Relaxed crystal structures

Co3In3P4 (Fm-3m), relaxed in r2SCAN+rVV10:
{"group": "Fm-3m", "cell": {"a": 10.882}, "sites": [["Co", "24d", 0, 0.25, 0.25], ["In", "24e", 0.2009, 0, 0], ["P", "32f", 0.333, 0.333, 0.333]]}

Co3In3P4 (Im-3m), relaxed in r2SCAN+rVV10:
{"group": "Im-3m", "cell": {"a": 8.417}, "sites": [["Co", "12e", 0.3005, 0, 0], ["In", "12d", 0.25, 0, 0.5], ["P", "16f", 0.1621, 0.1621, 0.1621]]}

Co3In3P4 (P21/m), relaxed in r2SCAN+rVV10:
{"group": "P2_1/m", "cell": {"a": 18.558, "b": 3.265, "c": 5.465, "beta": 88.21}, "sites": [["Co", "2e", 0.001, 0.25, 0.1989], ["Co", "2e", 0.137, 0.25, 0.2871], ["Co", "2e", 0.1338, 0.75, 0.6882], ["P", "2e", 0.0504, 0.25, 0.5771], ["P", "2e", 0.0846, 0.75, 0.0704], ["P", "2e", 0.1875, 0.25, 0.8981], ["P", "2e", 0.2115, 0.75, 0.3903], ["In", "2e", 0.3333, 0.25, 0.8812], ["In", "2e", 0.355, 0.75, 0.3679], ["In", "2e", 0.5145, 0.25, 0.2464]]}

Co3In3P4 (Cmc21), relaxed in r2SCAN+rVV10:
{"group": "Cmc2_1", "cell": {"a": 3.194, "b": 41.961, "c": 4.903}, "sites": [["Co", "4a", 0, 0.0064, 0.4995], ["Co", "4a", 0, 0.558, 0.4976], ["Co", "4a", 0, 0.5723, 1.001], ["P", "4a", 0, 0.5231, 0.813], ["P", "4a", 0, 0.0445, 0.1947], ["P", "4a", 0, 0.0941, 0.6673], ["P", "4a", 0, 0.6095, 0.3437], ["In", "4a", 0, 0.6515, 0.868], ["In", "4a", 0, 0.1906, 0.3704], ["In", "4a", 0, 0.7317, 0.8829]]}

Co3In3P4 (Cmc21), no spin, relaxed in r2SCAN+rVV10:
{"group": "Cmc2_1", "cell": {"a": 3.22, "b": 41.418, "c": 4.885}, "sites": [["Co", "4a", 0, 0.0065, 0.5002], ["Co", "4a", 0, 0.5592, 0.4982], ["Co", "4a", 0, 0.5725, 1.001], ["P", "4a", 0, 0.5232, 0.8131], ["P", "4a", 0, 0.0452, 0.1961], ["P", "4a", 0, 0.0954, 0.6732], ["P", "4a", 0, 0.6114, 0.338], ["In", "4a", 0, 0.1519, 0.9692], ["In", "4a", 0, 0.6894, 0.4831], ["In", "4a", 0, 0.232, 0.9956]]}

Co3P4 (P21/m), no spin, relaxed in r2SCAN+rVV10:
{"group": "P2_1/m", "cell": {"a": 9.346, "b": 3.372, "c": 5.711, "beta": 78.38}, "sites": [["Co", "2e", 0.0042, 0.25, 0.223], ["Co", "2e", 0.2732, 0.25, 0.1797], ["Co", "2e", 0.2633, 0.75, 0.6423], ["P", "2e", 0.1103, 0.25, 0.5477], ["P", "2e", 0.1497, 0.75, 0.0353], ["P", "2e", 0.3678, 0.25, 0.7931], ["P", "2e", 0.3948, 0.75, 0.2821]]}

Co3In3P4 (Pm), relaxed in r2SCAN+rVV10:
{"group": "Pm", "cell": {"a": 73.109, "b": 3.213, "c": 5.518, "beta": 91.33}, "sites": [["Co", "1a", 0, 0, 0], ["Co", "1b", 0.0309, 0.5, 0.5131], ["Co", "1a", 0.0621, 0, 0.0221], ["Co", "1b", 0.0934, 0.5, 0.5316], ["Co", "1a", 0.1246, 0, 0.0417], ["Co", "1b", 0.1555, 0.5, 0.5475], ["Co", "1a", 0.9667, 0, 0.0835], ["Co", "1b", 0.9687, 0.5, 0.4824], ["Co", "1a", 0.9334, 0, 0.9671], ["Co", "1b", 0.9339, 0.5, 0.5686], ["Co", "1a", 0.8992, 0, 0.0585], ["Co", "1b", 0.8994, 0.5, 0.4571], ["Co", "1a", 0.8647, 0, 0.9464], ["Co", "1b", 0.8653, 0.5, 0.5463], ["Co", "1b", 0.1888, 0.5, 0.6516], ["Co", "1a", 0.1868, 0, 1.049], ["Co", "1b", 0.2221, 0.5, 0.5554], ["Co", "1a", 0.2217, 0, 0.1563], ["Co", "1b", 0.2561, 0.5, 0.6689], ["Co", "1a", 0.2561, 0, 1.0681], ["Co", "1b", 0.2905, 0.5, 0.5799], ["Co", "1a", 0.2904, 0, 0.1812], ["Co", "1b", 0.3251, 0.5, 0.6916], ["Co", "1a", 0.3245, 0, 1.0914], ["P", "1a", 0.0124, 0, 0.6368], ["P", "1a", 0.9891, 0, 0.37], ["P", "1b", 0.0195, 0.5, 0.1374], ["P", "1b", 0.0427, 0.5, 0.8874], ["P", "1a", 0.0738, 0, 0.6543], ["P", "1a", 0.0507, 0, 0.3903], ["P", "1b", 0.0817, 0.5, 0.1567], ["P", "1b", 0.1048, 0.5, 0.9068], ["P", "1a", 0.136, 0, 0.673], ["P", "1a", 0.1128, 0, 0.4088], ["P", "1b", 0.1431, 0.5, 0.1768], ["P", "1b", 0.1664, 0.5, 0.9241], ["P", "1b", 0.9816, 0.5, 0.8578], ["P", "1a", 0.9551, 0, 0.6989], ["P", "1b", 0.9468, 0.5, 0.1941], ["P", "1a", 0.9205, 0, 0.3446], ["P", "1b", 0.9126, 0.5, 0.8429], ["P", "1a", 0.8866, 0, 0.6754], ["P", "1b", 0.8778, 0.5, 0.1755], ["P", "1a", 0.8514, 0, 0.3241], ["P", "1b", 0.8456, 0.5, 0.8276], ["P", "1a", 0.1738, 0, 0.4164], ["P", "1b", 0.2004, 0.5, 0.2739], ["P", "1a", 0.2086, 0, 0.7738], ["P", "1b", 0.2349, 0.5, 0.9414], ["P", "1a", 0.243, 0, 0.4434], ["P", "1b", 0.2693, 0.5, 0.2931], ["P", "1a", 0.2773, 0, 0.7945], ["P", "1b", 0.3033, 0.5, 0.9628], ["P", "1a", 0.3121, 0, 0.4625], ["P", "1b", 0.3384, 0.5, 0.314], ["P", "1a", 0.3442, 0, 0.8105], ["In", "1b", 0.376, 0.5, 0.3289], ["In", "1a", 0.3803, 0, 0.829], ["In", "1a", 0.4215, 0, -0.1653], ["In", "1b", 0.4184, 0.5, 0.3347], ["In", "1a", 0.4575, 0, 0.1972], ["In", "1b", 0.4591, 0.5, 0.6923], ["In", "1a", 0.4971, 0, 0.5427], ["In", "1b", 0.4961, 0.5, 0.0451], ["In", "1a", 0.5345, 0, -0.1108], ["In", "1b", 0.5352, 0.5, 0.388], ["In", "1b", 0.5764, 0.5, 0.3977], ["In", "1a", 0.5759, 0, 0.8968], ["In", "1b", 0.6139, 0.5, 0.7407], ["In", "1a", 0.6134, 0, 0.2398], ["In", "1a", 0.6546, 0, 0.2497], ["In", "1b", 0.6554, 0.5, 0.7485], ["In", "1a", 0.6938, 0, 0.5925], ["In", "1b", 0.6928, 0.5, 1.0948], ["In", "1a", 0.7308, 0, 0.9455], ["In", "1b", 0.7323, 0.5, 0.4407], ["In", "1a", 0.7714, 0, 0.3029], ["In", "1b", 0.7683, 0.5, 0.8028], ["In", "1a", 0.8138, 0, 0.3089], ["In", "1b", 0.8095, 0.5, 0.8088]]}

CoInP (P21/m), no spin, relaxed in r2SCAN+rVV10:
{"group": "P2_1/m", "cell": {"a": 16.359, "b": 3.209, "c": 5.538, "beta": 94.91}, "sites": [["Co", "2e", -0.0004, 0.25, 0.2015], ["Co", "2e", 0.1513, 0.25, 0.326], ["Co", "2e", 0.1522, 0.75, 0.7493], ["P", "2e", 0.0603, 0.25, 0.5935], ["P", "2e", 0.0976, 0.75, 0.1014], ["P", "2e", 0.2146, 0.25, 0.973], ["In", "2e", 0.2744, 0.75, 0.4844], ["In", "2e", 0.3763, 0.25, 0.0867], ["In", "2e", 0.4487, 0.75, 0.6709]]}

Co3In3P4 (Pmn21), relaxed in r2SCAN+rVV10:
{"group": "Pmn2_1", "cell": {"a": 3.171, "b": 74.476, "c": 5.51}, "sites": [["Co", "2a", 0, 0.9846, 0.0006], ["Co", "2a", 0, 0.0463, 0.0006], ["Co", "2a", 0, 0.9229, 0], ["Co", "2a", 0, 0.1076, 0.0037], ["Co", "2a", 0, 0.1404, 0.9089], ["Co", "2a", 0, 0.8615, 0.0118], ["Co", "2a", 0, 0.1733, 0.0156], ["Co", "2a", 0, 0.8272, 0.9121], ["Co", "2a", 0, 0.2065, 0.9143], ["Co", "2a", 0, 0.7934, 0.0152], ["Co", "2a", 0, 0.24, 0.0016], ["Co", "2a", 0, 0.7597, 0.9228], ["P", "2a", 0, 0.996, 0.629], ["P", "2a", 0, 0.9732, 0.3724], ["P", "2a", 0, 0.0348, 0.3718], ["P", "2a", 0, 0.0575, 0.6288], ["P", "2a", 0, 0.9345, 0.6293], ["P", "2a", 0, 0.9117, 0.3722], ["P", "2a", 0, 0.0955, 0.3709], ["P", "2a", 0, 0.1184, 0.6302], ["P", "2a", 0, 0.8741, 0.6406], ["P", "2a", 0, 0.152, 0.2891], ["P", "2a", 0, 0.8398, 0.2905], ["P", "2a", 0, 0.1862, 0.6333], ["P", "2a", 0, 0.8058, 0.6366], ["P", "2a", 0, 0.2205, 0.2931], ["P", "2a", 0, 0.7714, 0.2875], ["P", "2a", 0, 0.2546, 0.6342], ["In", "2a", 0, 0.733, 0.6237], ["In", "2a", 0, 0.2914, 0.6681], ["In", "2a", 0, 0.6946, 0.6991], ["In", "2a", 0, 0.332, 0.8239], ["In", "2a", 0, 0.6548, 0.8467], ["In", "2a", 0, 0.3729, -0.0299], ["In", "2a", 0, 0.6152, -0.0111], ["In", "2a", 0, 0.4136, 0.1179], ["In", "2a", 0, 0.5754, 0.1353], ["In", "2a", 0.5, 0.465, 0.7902], ["In", "2a", 0.5, 0.5463, 0.7769], ["In", "2a", 0, 0.4943, 0.3612]]}

Co3In3P4 (P1), relaxed in r2SCAN+rVV10:
{"group": "P1", "cell": {"a": 6.354, "b": 5.533, "c": 39.804, "alpha": 91.59, "beta": 91.28, "gamma": 90.11}, "sites": [["Co", "1a", 0.125, 0.21, 0], ["Co", "1a", 0.5903, 0.2104, 0.0007], ["Co", "1a", 0.3586, 0.788, 0.0007], ["Co", "1a", 0.8564, 0.7849, 0.0009], ["Co", "1a", 0.1122, 0.3144, 0.0632], ["Co", "1a", 0.6195, 0.3146, 0.0634], ["Co", "1a", 0.3657, 0.7154, 0.0635], ["Co", "1a", 0.8659, 0.7142, 0.0636], ["Co", "1a", 0.1252, 0.2227, 0.1256], ["Co", "1a", 0.6239, 0.2227, 0.1257], ["Co", "1a", 0.3746, 0.8255, 0.1257], ["Co", "1a", 0.8745, 0.8253, 0.1259], ["Co", "1a", 0.1334, 0.3382, 0.1886], ["Co", "1a", 0.6332, 0.3384, 0.1887], ["Co", "1a", 0.3837, 0.7356, 0.1888], ["Co", "1a", 0.8832, 0.7355, 0.1888], ["Co", "1a", 0.1422, 0.2519, 0.2511], ["Co", "1a", 0.6422, 0.2525, 0.251], ["Co", "1a", 0.3901, 0.8524, 0.2513], ["Co", "1a", 0.8938, 0.8524, 0.2513], ["Co", "1a", 0.1524, 0.3485, 0.3137], ["Co", "1a", 0.6513, 0.3518, 0.3137], ["Co", "1a", 0.4102, 0.7724, 0.3144], ["Co", "1a", 0.8916, 0.7751, 0.3139], ["P", "1a", 0.3553, 0.4248, 0.9714], ["P", "1a", 0.8537, 0.4042, 0.9742], ["P", "1a", 0.1112, 0.5781, 0.0216], ["P", "1a", 0.609, 0.5779, 0.0218], ["P", "1a", 0.3619, 0.0852, 0.0383], ["P", "1a", 0.8623, 0.0906, 0.0351], ["P", "1a", 0.1177, 0.9402, 0.0861], ["P", "1a", 0.6206, 0.9403, 0.0861], ["P", "1a", 0.3712, 0.4396, 0.1009], ["P", "1a", 0.8714, 0.4404, 0.1013], ["P", "1a", 0.128, 0.6081, 0.1498], ["P", "1a", 0.6275, 0.6078, 0.1498], ["P", "1a", 0.3799, 0.1108, 0.1646], ["P", "1a", 0.8797, 0.1113, 0.1646], ["P", "1a", 0.137, 0.9629, 0.2132], ["P", "1a", 0.6371, 0.9626, 0.2134], ["P", "1a", 0.3883, 0.4686, 0.2283], ["P", "1a", 0.8899, 0.4686, 0.2283], ["P", "1a", 0.146, 0.6376, 0.2784], ["P", "1a", 0.645, 0.6343, 0.2766], ["P", "1a", 0.3993, 0.1325, 0.2925], ["P", "1a", 0.8975, 0.1343, 0.2923], ["P", "1a", 0.1547, 0.9826, 0.3402], ["P", "1a", 0.6542, 0.9969, 0.3416], ["P", "1a", 0.2974, 0.821, 0.5672], ["P", "1a", 0.7847, 0.323, 0.5667], ["P", "1a", 0.8039, 0.8372, 0.6402], ["P", "1a", 0.2996, 0.3353, 0.6415], ["P", "1a", 0.3126, 0.8506, 0.7131], ["P", "1a", 0.8119, 0.3515, 0.716], ["P", "1a", 0.8223, 0.8654, 0.785], ["P", "1a", 0.3232, 0.3663, 0.7919], ["In", "1a", 0.4094, 0.4819, 0.365], ["In", "1a", 0.9125, 0.4906, 0.3636], ["In", "1a", 0.1446, 0.9581, 0.4101], ["In", "1a", 0.6287, 1.0403, 0.4095], ["In", "1a", 0.4479, 0.5585, 0.439], ["In", "1a", 0.9184, 0.4554, 0.4347], ["In", "1a", 0.2242, 0.2326, 0.4821], ["In", "1a", 0.8492, 0.8854, 0.4791], ["In", "1a", 0.5419, 0.0526, 0.5282], ["In", "1a", 0.0382, 0.5649, 0.5307], ["In", "1a", 0.0483, 0.0817, 0.6035], ["In", "1a", 0.5441, 0.5772, 0.605], ["In", "1a", 0.5638, 0.0952, 0.6778], ["In", "1a", 0.0503, 0.5926, 0.6781], ["In", "1a", 0.0827, 0.1069, 0.7516], ["In", "1a", 0.5523, 0.6102, 0.7517], ["In", "1a", 0.6558, 0.1917, 0.8233], ["In", "1a", 1.0005, 0.5554, 0.8233], ["In", "1a", 0.0953, -0.1026, 0.8787], ["In", "1a", 0.5783, -0.1314, 0.8787], ["In", "1a", 0.3447, 0.3908, 0.9019], ["In", "1a", 0.8444, 0.3881, 0.9014], ["In", "1a", 0.0984, 0.8915, 0.9502], ["In", "1a", 0.602, 0.9155, 0.95]]}

Co3In3P4 (P21), relaxed in r2SCAN+rVV10:
{"group": "P2_1", "cell": {"a": 6.271, "b": 5.528, "c": 37.403, "beta": 90.12}, "sites": [["Co", "2a", 0.1492, 0.5058, 0.0289], ["Co", "2a", 0.598, 0.504, 0.032], ["Co", "2a", 0.8943, 0.0058, 0.0902], ["Co", "2a", 0.3484, 0.007, 0.0921], ["Co", "2a", 0.3818, 0.9168, 0.1568], ["Co", "2a", 0.8608, 0.9136, 0.1564], ["Co", "2a", 0.1146, 0.5149, 0.154], ["Co", "2a", 0.6281, 0.5122, 0.152], ["Co", "2a", 0.3714, 0.004, 0.2225], ["Co", "2a", 0.8734, 0, 0.2225], ["Co", "2a", 0.1365, 0.4233, 0.2215], ["Co", "2a", 0.6083, 0.4245, 0.2214], ["P", "2a", 0.1338, 0.1299, 0.0049], ["P", "2a", 0.6177, 0.1336, 0.0109], ["P", "2a", 0.1287, 0.8757, 0.0508], ["P", "2a", 0.6156, 0.8776, 0.0565], ["P", "2a", 0.3656, 0.3728, 0.0706], ["P", "2a", 0.8803, 0.3804, 0.0657], ["P", "2a", 0.3644, 0.633, 0.1154], ["P", "2a", 0.8775, 0.6318, 0.1131], ["P", "2a", 0.1171, 0.1409, 0.1324], ["P", "2a", 0.6244, 0.1431, 0.1267], ["P", "2a", 0.3742, 0.2897, 0.1809], ["P", "2a", 0.8698, 0.29, 0.184], ["P", "2a", 0.1228, 0.7882, 0.1985], ["P", "2a", 0.6214, 0.7877, 0.1989], ["P", "2a", 0.3724, 0.6444, 0.2516], ["P", "2a", 0.8731, 0.6245, 0.2494], ["In", "2a", 0.1224, 0.1309, 0.2761], ["In", "2a", 0.6233, 0.1301, 0.276], ["In", "2a", 0.3737, 0.6814, 0.324], ["In", "2a", 0.8736, 0.6767, 0.3223], ["In", "2a", 0.1243, 0.2178, 0.3532], ["In", "2a", 0.6241, 0.2176, 0.3532], ["In", "2a", 0.3746, 0.8341, 0.404], ["In", "2a", 0.875, 0.8297, 0.4027], ["In", "2a", 0.1251, 0.3639, 0.4336], ["In", "2a", 0.6254, 0.3631, 0.4331], ["In", "2a", 0.3747, 0.939, 0.4852], ["In", "2a", 0.8754, 0.9351, 0.4841]]}

Co3In3P4 (P1), no spin, relaxed in r2SCAN+rVV10:
{"group": "P1", "cell": {"a": 5.951, "b": 5.569, "c": 41.538, "alpha": 90.73, "beta": 86.04, "gamma": 89.52}, "sites": [["Co", "1a", 0.926, 0.198, 0.0162], ["Co", "1a", 0.3902, 0.6855, 0.0167], ["Co", "1a", 0.7562, 0.7812, 0.047], ["Co", "1a", 0.2605, 0.2889, 0.048], ["Co", "1a", 0.5893, 0.1871, 0.0803], ["Co", "1a", 0.094, 0.6924, 0.079], ["Co", "1a", 0.4287, 0.7941, 0.1118], ["Co", "1a", 0.927, 0.295, 0.1116], ["Co", "1a", 0.2642, 0.1925, 0.1442], ["Co", "1a", 0.7655, 0.6932, 0.1445], ["Co", "1a", 0.1033, 0.8009, 0.1771], ["Co", "1a", 0.6008, 0.3005, 0.1771], ["Co", "1a", -0.0622, 0.1989, 0.2098], ["Co", "1a", 0.4393, 0.699, 0.2099], ["Co", "1a", 0.7774, 0.8072, 0.2425], ["Co", "1a", 0.2757, 0.3063, 0.2424], ["Co", "1a", 0.613, 0.2058, 0.2748], ["Co", "1a", 0.1141, 0.7052, 0.2752], ["Co", "1a", 0.4515, 0.8123, 0.3063], ["Co", "1a", -0.0557, 0.3072, 0.3082], ["Co", "1a", 0.2844, 0.2173, 0.3399], ["Co", "1a", 0.7797, 0.7108, 0.339], ["Co", "1a", 0.1173, 0.8032, 0.37], ["Co", "1a", 0.6544, 0.3174, 0.3689], ["P", "1a", 0.264, 0.0437, 0.0017], ["P", "1a", 0.0469, 0.561, 0.0243], ["P", "1a", 0.6216, 0.4076, 0.0333], ["P", "1a", 0.3866, 0.9142, 0.0587], ["P", "1a", 0.9588, 0.0699, 0.0658], ["P", "1a", 0.7209, 0.5696, 0.0909], ["P", "1a", 0.2978, 0.4132, 0.0993], ["P", "1a", 0.0565, 0.9137, 0.124], ["P", "1a", 0.6366, 0.0739, 0.132], ["P", "1a", 0.3946, 0.5768, 0.1568], ["P", "1a", -0.0278, 0.4163, 0.1646], ["P", "1a", 0.7317, 0.919, 0.1897], ["P", "1a", 0.309, 0.0807, 0.1972], ["P", "1a", 0.0688, 0.5828, 0.2223], ["P", "1a", 0.6467, 0.4235, 0.2301], ["P", "1a", 0.4049, 0.9262, 0.2549], ["P", "1a", -0.0159, 0.0868, 0.263], ["P", "1a", 0.7428, 0.5865, 0.2874], ["P", "1a", 0.3202, 0.4302, 0.2961], ["P", "1a", 0.0819, 0.9293, 0.321], ["P", "1a", 0.6544, 0.0825, 0.3282], ["P", "1a", 0.421, 0.5938, 0.3539], ["P", "1a", -0.0031, 0.4378, 0.3628], ["P", "1a", 0.7773, 0.9552, 0.3848], ["P", "1a", 0.6076, 0.6479, 0.649], ["P", "1a", 1.0961, 0.1471, 0.6484], ["P", "1a", 1.0685, 0.656, 0.7225], ["P", "1a", 0.5667, 0.1524, 0.7211], ["P", "1a", 0.5302, 0.6614, 0.7942], ["P", "1a", 1.0332, 0.1627, 0.795], ["P", "1a", 0.9878, 0.6748, 0.8695], ["P", "1a", 0.5164, 0.1529, 0.8661], ["In", "1a", 0.312, 0.1276, 0.4038], ["In", "1a", 0.121, 0.6552, 0.43], ["In", "1a", 0.6197, 0.5771, 0.4246], ["In", "1a", -0.0582, 0.203, 0.4619], ["In", "1a", 0.4592, 0.0165, 0.476], ["In", "1a", 0.0123, 0.714, 0.5009], ["In", "1a", 0.5442, 0.5189, 0.5092], ["In", "1a", 1.0591, 0.2173, 0.5352], ["In", "1a", 0.5753, 1.0829, 0.5574], ["In", "1a", 1.2206, 0.7006, 0.5665], ["In", "1a", 0.3943, 0.3683, 0.6132], ["In", "1a", 0.8559, 0.9049, 0.6101], ["In", "1a", 0.8386, 0.4044, 0.6859], ["In", "1a", 0.3303, 0.8982, 0.6847], ["In", "1a", 0.3021, 0.4033, 0.758], ["In", "1a", 0.7979, 0.912, 0.7583], ["In", "1a", 0.7668, 0.4235, 0.8307], ["In", "1a", 0.2617, 0.909, 0.8313], ["In", "1a", 0.2228, 0.3805, 0.9], ["In", "1a", 0.7192, 0.925, 0.9103], ["In", "1a", 0.2357, 0.8472, 0.94], ["In", "1a", 0.4486, 0.3938, 0.966], ["In", "1a", -0.0802, 0.3417, 0.9557], ["In", "1a", 0.7535, 0.8519, 0.9829]]}

Co3In3P4 (P21/m), relaxed in r2SCAN+rVV10:
{"group": "P2_1/m", "cell": {"a": 4.972, "b": 3.272, "c": 40.232, "beta": 90.78}, "sites": [["Co", "2e", 0.0022, 0.25, 0.0273], ["Co", "2e", 0.0198, 0.25, 0.1609], ["Co", "2e", 0.4875, 0.25, 0.9041], ["Co", "2e", 0.5039, 0.25, 0.0411], ["Co", "2e", 0.5348, 0.25, 0.1793], ["Co", "2e", 0.9845, 0.25, 0.8912], ["In", "2e", 0.0858, 0.25, 0.6041], ["In", "2e", 0.1997, 0.25, 0.5253], ["In", "2e", 0.3126, 0.25, 0.4477], ["In", "2e", 0.4232, 0.25, 0.3715], ["In", "2e", 0.5284, 0.25, 0.2944], ["In", "2e", 0.9789, 0.25, 0.6838], ["P", "2e", 0.1585, 0.25, 0.8081], ["P", "2e", 0.1839, 0.25, 0.9426], ["P", "2e", 0.2017, 0.25, 0.08], ["P", "2e", 0.3522, 0.25, 0.2296], ["P", "2e", 0.6833, 0.25, 0.8497], ["P", "2e", 0.6904, 0.25, 0.9887], ["P", "2e", 0.702, 0.25, 0.1257], ["P", "2e", 0.9367, 0.25, 0.7599]]}
